Relaxed structures: Fm-3m Al(100) on P63mc MoN(10-10)

4 cells of Al(100) on 1 of MoN(10-10), with [01-1] along [0001]; the film is strained by +1.9% and +0.2% in the plane and −1.0% along its normal. The learned potential PET-MAD placed the film on the substrate, for up to three pairs of terminations. DFT then relaxed up to 6 Å on each side of the interface, with the rest of the substrate held and the rest of the film rigid, and the same atoms of each slab alone.

The slab of P63mc MoN(10-10) alone (24 Mo and 24 N atoms), relaxed in r2SCAN+rVV10:
48
Lattice="5.6371 0 0 0 5.7333 0 0 0 26.88" pbc="T T F"
N 4.214 1.425 6.61
N 4.211 4.296 6.611
Mo 5.54 2.867 7.345
Mo 2.943 5.731 7.312
Mo 2.887 2.859 7.396
Mo 5.578 5.729 7.397
N 1.404 1.426 7.826
N 1.407 4.297 7.824
N 4.276 2.859 8.927
N 4.151 5.726 8.913
Mo 0.027 1.347 9.649
Mo 0.027 4.372 9.647
Mo 2.785 1.515 9.707
Mo 2.787 4.21 9.709
N 1.301 2.862 10.519
N 1.45 5.728 10.521
N 4.258 1.433 11.337
N 4.256 4.3 11.336
Mo 2.828 2.867 12.059
Mo 2.793 0 12.192
Mo 5.612 0 12.192
Mo 0.01 2.867 12.326
N 1.456 1.432 13.019
N 1.456 4.301 13.019
N 4.275 0 13.846
N 4.097 2.867 13.847
Mo 0.01 1.549 14.608
Mo 0.01 4.184 14.608
Mo 2.828 1.318 14.742
Mo 2.828 4.416 14.742
N 1.286 0 15.514
N 1.46 2.866 15.527
N 4.259 1.442 16.329
N 4.267 4.292 16.329
Mo 2.835 5.727 17.134
Mo 5.617 0.006 17.243
Mo 2.817 2.873 17.182
Mo 5.609 2.861 17.203
N 1.416 1.432 17.922
N 1.407 4.303 17.921
N 4.158 0.001 19.013
N 4.288 2.867 19.026
Mo 0.07 1.35 19.469
Mo 2.724 1.535 19.501
Mo 2.726 4.2 19.499
Mo 0.071 4.386 19.471
N 1.456 0.001 20.257
N 1.358 2.867 20.264

The slab of P63mc MoN(10-10) alone (24 Mo and 24 N atoms), relaxed in r2SCAN+rVV10:
48
Lattice="5.6371 0 0 0 5.7333 0 0 0 26.88" pbc="T T F"
N 4.26 2.861 6.621
N 4.222 5.728 6.61
Mo 5.546 1.385 7.362
Mo 2.896 1.468 7.375
Mo 2.896 4.26 7.374
Mo 5.545 4.346 7.361
N 1.39 2.864 7.838
N 1.437 5.729 7.843
N 4.235 1.429 8.925
N 4.244 4.292 8.924
Mo 2.782 2.87 9.622
Mo 0.046 0.001 9.656
Mo 0.021 2.856 9.738
Mo 2.799 5.723 9.659
N 1.449 1.425 10.529
N 1.438 4.301 10.529
N 4.286 5.732 11.338
N 4.111 2.866 11.351
Mo 0.01 1.549 12.134
Mo 0.01 4.184 12.134
Mo 2.828 1.318 12.267
Mo 2.828 4.416 12.267
N 1.278 0 13.028
N 1.456 2.867 13.03
N 4.275 1.435 13.856
N 4.275 4.299 13.856
Mo 2.828 0 14.549
Mo 2.793 2.867 14.683
Mo 5.612 2.867 14.683
Mo 0.01 0 14.817
N 1.46 1.433 15.534
N 1.446 4.291 15.529
N 4.248 2.851 16.329
N 4.14 5.716 16.337
Mo 5.636 1.375 17.161
Mo 2.85 1.456 17.234
Mo 2.852 4.245 17.238
Mo 0.01 4.307 17.157
N 1.373 2.844 17.938
N 1.445 5.714 17.922
N 4.287 1.436 19.049
N 4.185 4.303 19.037
Mo 2.743 0.065 19.488
Mo 2.757 2.806 19.477
Mo 0.109 2.968 19.531
Mo 0.093 5.67 19.494
N 1.367 1.435 20.264
N 1.464 4.297 20.278
